Relaxed crystal structures

La2Co2O3Se2 (I4/mmm), relaxed in r2SCAN:
{"group": "I4/mmm", "cell": {"a": 4.073, "c": 18.414}, "sites": [["La", "4e", 0, 0, 0.1832], ["Co", "4c", 0, 0.5, 0], ["O", "2a", 0, 0, 0], ["O", "4d", 0, 0.5, 0.25], ["Se", "4e", 0, 0, 0.4065]]}

La2Co2O3S2 (I4/mmm), relaxed in r2SCAN:
{"group": "I4/mmm", "cell": {"a": 4.026, "c": 17.703}, "sites": [["La", "4e", 0, 0, 0.1796], ["Co", "4c", 0, 0.5, 0], ["O", "2a", 0, 0, 0], ["O", "4d", 0, 0.5, 0.25], ["S", "4e", 0, 0, 0.4094]]}

La2Co2O5 (I-42m), relaxed in r2SCAN:
{"group": "I-42m", "cell": {"a": 5.556, "c": 8.055}, "sites": [["La", "4c", 0, 0.5, 0], ["Co", "4e", 0, 0, 0.2692], ["O", "2b", 0, 0, 0.5], ["O", "8i", 0.2169, 0.2169, 0.17]]}

La2CoO3F3 (C2/c), relaxed in r2SCAN:
{"group": "C2/c", "cell": {"a": 5.524, "b": 15.069, "c": 5.556, "beta": 91.54}, "sites": [["La", "8f", 0.2231, 0.4023, 0.5007], ["Co", "4c", 0.25, 0.25, 0], ["O", "4e", 0, 0.2955, 0.25], ["O", "4e", 0, 0.7353, 0.25], ["O", "4e", 0, 0.5006, 0.25], ["F", "4e", 0, -0.0129, 0.25], ["F", "8f", 0.3301, 0.3746, 0.948]]}

La2Co2O3Te2 (I4/mmm), relaxed in r2SCAN:
{"group": "I4/mmm", "cell": {"a": 4.095, "c": 20.478}, "sites": [["La", "4e", 0, 0, 0.1905], ["Co", "4c", 0, 0.5, 0], ["O", "2a", 0, 0, 0], ["O", "4d", 0, 0.5, 0.25], ["Te", "4e", 0, 0, 0.404]]}

La2Co2O5 (Pmc21), relaxed in r2SCAN:
{"group": "Pmc2_1", "cell": {"a": 8.145, "b": 5.577, "c": 5.402}, "sites": [["La", "4c", 0.2249, 0.2708, 0.492], ["Co", "2a", 0, 0.2468, 0.0066], ["Co", "2b", 0.5, 0.1854, 0.955], ["O", "2a", 0, 0.541, 0.2182], ["O", "2a", 0, 0.0472, 0.3073], ["O", "4c", 0.2808, 0.2991, 0.0244], ["O", "2b", 0.5, 0.1472, 0.5891]]}

La4Co4O11 (Pm), relaxed in r2SCAN:
{"group": "Pm", "cell": {"a": 5.459, "b": 7.575, "c": 5.477, "beta": 89.33}, "sites": [["La", "1b", 0.03, 0.5, 0.994], ["La", "1b", 0.5138, 0.5, 0.5097], ["La", "1a", 1.0036, 0, -0.0118], ["La", "1a", 0.4975, 0, 0.4877], ["Co", "2c", 0.008, 0.2483, 0.4899], ["Co", "2c", 0.5159, 0.2426, 0.0001], ["O", "1b", 0.5014, 0.5, 0.0721], ["O", "1b", 1.0435, 0.5, 0.435], ["O", "1a", 0.5391, 0, 0.9195], ["O", "2c", 0.2809, 0.2682, 0.7425], ["O", "2c", 0.7506, 0.2068, 0.2603], ["O", "2c", 0.2494, 0.1967, 0.2327], ["O", "2c", 0.7786, 0.28, 0.7668]]}
